Relaxed structures: Zn0.1875Cd0.8125Se/Cd0.5Mg0.5S0.4375Se0.5625 on InP(001)

Each layer is strained to the substrate's lattice, and an alloy is one quasirandom cell.

A superlattice of the two layers (Cd32Mg12S11Se37Zn4), relaxed in r2SCAN:
96
Lattice="8.3226 0 0 0 8.3226 0 0 0 36.4424" pbc="T T T"
Cd 0.006 4.147 0.709
Zn 8.312 0 0.755
Cd 4.158 4.208 0.769
Cd 4.167 8.278 0.781
Se 1.948 8.313 2.231
Se 6.369 8.319 2.242
Se 2.055 4.168 2.344
Se 6.268 4.163 2.333
Cd 1.999 2.047 3.892
Cd 6.321 2.055 3.897
Cd 1.988 6.273 3.908
Cd 6.331 6.267 3.903
Se 4.159 2.072 5.385
Se 4.161 6.251 5.384
Se 0 2.08 5.627
Se 8.319 6.244 5.644
Cd 4.161 0 6.986
Zn 8.321 0.006 6.979
Zn -0.001 4.157 6.989
Cd 4.161 4.162 6.982
Se 1.965 0.002 8.432
Se 6.356 0.002 8.434
Se 1.962 4.161 8.457
Se 6.36 4.161 8.458
Cd 2.006 2.067 10.061
Cd 6.316 2.067 10.063
Cd 2.006 6.257 10.058
Cd 6.317 6.258 10.06
Se 4.161 2.082 11.567
Se 4.161 6.243 11.565
Se 0.001 1.974 11.773
Se 0.001 6.352 11.771
Zn 0.005 0.001 13.233
Cd 4.157 0 13.182
Cd 4.164 4.163 13.173
Cd 8.321 4.163 13.239
Se 1.985 0.002 14.692
Se 6.338 -0.001 14.676
Se 2.105 4.162 14.802
Se 6.218 4.167 14.808
Cd 6.249 2.038 16.348
Cd 2.073 2.05 16.362
Cd 2.077 6.276 16.358
Cd 6.245 6.29 16.358
Se 4.167 2.043 17.968
Se 8.315 2.123 17.974
Se -0.001 6.213 17.97
Se 4.161 6.279 17.976
Mg 4.211 4.159 19.399
Cd 0.015 0.002 19.543
Mg 4.154 0.003 19.494
Mg 8.27 4.173 19.485
S 6.215 4.178 20.806
S 2.166 0.035 20.929
Se 2.103 4.118 20.866
S 6.164 8.309 20.883
Mg 2.094 2.022 22.333
Cd 6.213 2.102 22.299
Cd 6.175 6.223 22.342
Cd 2.149 6.275 22.402
Se 0.035 2.056 23.828
Se 4.108 2.129 23.876
S 4.184 6.209 23.931
Se 8.302 6.261 23.897
Mg 4.154 4.221 25.331
Cd 4.199 8.294 25.391
Cd 8.273 0.023 25.513
Cd 0.029 4.136 25.454
Se 6.15 4.1 26.901
Se 2.117 0 27.022
S 6.194 0.053 26.97
Se 2.193 4.169 26.958
Mg 6.143 2.026 28.402
Cd 6.161 6.273 28.403
Mg 2.177 2.104 28.464
Mg 2.174 6.225 28.464
Se 8.3 2.139 29.781
Se 0.04 6.191 29.849
S 4.181 2.072 29.879
S 4.117 6.246 29.944
Mg 4.212 4.145 31.236
Mg 4.151 0.014 31.253
Mg 8.258 4.149 31.347
Cd 0.022 0.022 31.354
S 2.179 0.052 32.713
Se 2.097 4.102 32.708
S 6.211 4.17 32.661
S 6.155 8.313 32.651
Cd 6.234 2.068 34.118
Cd 6.181 6.254 34.149
Mg 2.079 2.001 34.161
Cd 2.141 6.295 34.192
Se 0.033 1.946 35.69
Se 4.115 2.078 35.668
S 4.176 6.245 35.702
Se 8.308 6.364 35.718
